Relaxed surfaces of SrAgMg4 (Cmcm)

Miller indices refer to the conventional cell with roughly a = 4.6 Å, b = 17.9 Å, c = 7.5 Å. A slab's termination, or an adsorbate's site, needn't be the most stable one. Unless it was free, the lattice is the bulk crystal's, which may come from another functional.

A (112) slab (8 Ag, 32 Mg and 8 Sr atoms), relaxed in r2SCAN:
48
Lattice="9.1652 0 0 -2.1751 11.7461 0 0 0 25.9776" pbc="T T F"
Mg 6.535 0.885 7.838
Ag 5.147 3.242 8.102
Sr 6.006 9.437 8.224
Mg 5.475 5.997 8.381
Mg 7.787 3.711 8.688
Mg 2.699 7.939 8.714
Mg -0.64 6.811 8.829
Mg 0.589 0.893 8.926
Sr 2.123 4.348 8.877
Mg 0.327 10.026 9.046
Ag 3.058 10.633 9.259
Mg 3.716 1.259 9.382
Mg 5.347 4.042 10.718
Ag 3.953 6.477 10.742
Sr 7.07 0.96 11.238
Mg 6.628 7.007 11.347
Mg 4.305 9.234 11.327
Mg -1.666 10.22 11.481
Mg -0.523 4.382 11.585
Mg 1.636 11.096 11.723
Mg 1.387 1.68 11.845
Sr 0.995 7.645 11.835
Ag 4.074 2.097 12.198
Mg 2.707 4.595 12.43
Mg 4.283 7.152 13.547
Ag 2.916 9.649 13.779
Sr 5.995 4.101 14.143
Mg 5.603 10.066 14.132
Mg 5.354 0.65 14.254
Mg 7.513 7.364 14.393
Mg 8.657 1.526 14.497
Mg 0.363 4.739 14.631
Mg 2.685 2.512 14.651
Sr -0.08 10.786 14.74
Ag 3.037 5.269 15.236
Mg 1.643 7.704 15.259
Mg 3.274 10.487 16.596
Ag 3.932 1.113 16.718
Mg 6.664 1.72 16.932
Mg 7.63 4.935 17.149
Sr 4.868 7.398 17.101
Mg 6.401 10.853 17.052
Mg 4.291 3.807 17.263
Mg -0.797 8.035 17.29
Mg 1.515 5.749 17.597
Sr 0.984 2.309 17.754
Ag 1.843 8.504 17.875
Mg 0.455 10.861 18.14

A (001) slab (8 Ag, 32 Mg and 8 Sr atoms), relaxed in r2SCAN:
48
Lattice="8.9297 0 0 -2.2324 8.8891 0 0 0 31.2695" pbc="T T F"
Mg -0.019 5.417 8.134
Mg 4.463 5.585 8.243
Mg 0.004 8.357 8.742
Sr -0.014 2.143 9.631
Sr 4.473 2.169 9.585
Ag 2.225 4.7 9.599
Ag 6.691 4.678 9.599
Mg 6.392 7.443 10.02
Mg 2.543 7.463 10.031
Mg 0.006 5.64 11.137
Mg 4.455 5.417 11.26
Mg 2.247 0.085 11.76
Mg 6.691 0.169 11.957
Mg 2.215 3.37 12.095
Mg 6.709 3.375 12.104
Ag -0.001 4.259 13.615
Mg 0.056 1.487 13.695
Mg 4.402 1.455 13.733
Ag 4.465 4.193 13.697
Sr 2.224 6.747 13.698
Sr 6.706 6.75 13.668
Mg 2.208 3.348 15.14
Mg 6.719 3.338 15.137
Mg 6.729 0.011 15.576
Mg -0.032 8.878 15.694
Mg 4.49 5.541 16.13
Mg -0.022 5.551 16.132
Mg 2.296 7.434 17.536
Sr -0.009 2.139 17.602
Sr 4.473 2.142 17.571
Ag 2.233 4.696 17.573
Mg 6.641 7.402 17.574
Ag 6.699 4.63 17.654
Mg -0.012 5.514 19.166
Mg 4.482 5.519 19.174
Mg 0.007 8.72 19.312
Mg 4.45 8.804 19.51
Mg 2.242 3.472 20.009
Mg 6.691 3.249 20.133
Mg 0.306 1.446 21.249
Mg 4.155 1.426 21.238
Sr 6.712 6.746 21.638
Ag 0.006 4.212 21.67
Ag 4.473 4.189 21.671
Sr 2.224 6.72 21.685
Mg 6.694 0.533 22.527
Mg 2.234 3.304 23.027
Mg 6.716 3.472 23.136

A (011) slab (6 Ag, 24 Mg and 6 Sr atoms), relaxed in r2SCAN with the first 14 atoms held:
36
Lattice="4.4649 0 0 0 19.4686 0 0 0 26.2998" pbc="T T F"
Mg 2.232 14.998 11.323
Mg 0 12.588 11.354
Mg 0 17.338 11.928
Mg 2.232 3.243 12.225
Sr 2.232 6.971 12.211
Mg 2.232 0 13.15
Mg 0 9.734 13.15
Ag 0 14.809 13.057
Ag 0 4.66 13.242
Sr 2.232 12.497 14.089
Mg 2.232 16.226 14.075
Mg 0 2.13 14.371
Mg 0 6.88 14.946
Mg 2.232 4.471 14.977
Mg 0 4.107 7.687
Mg 2.232 6.297 8.612
Mg 0 11.314 8.646
Sr 0 15.133 8.637
Ag 2.232 3.63 9.318
Ag 2.232 12.808 9.534
Mg 0 8.267 9.736
Mg 2.232 17.79 9.928
Sr 0 1.217 10.231
Mg 0 4.883 10.524
Mg 2.232 10.306 10.784
Mg 2.232 9.162 15.516
Mg 0 14.585 15.776
Sr 0 18.251 16.069
Mg 2.232 1.678 16.372
Mg 0 11.202 16.564
Ag 2.232 6.661 16.766
Ag 2.232 15.839 16.982
Sr 0 4.336 17.662
Mg 0 8.154 17.653
Mg 2.232 13.172 17.687
Mg 0 15.362 18.613
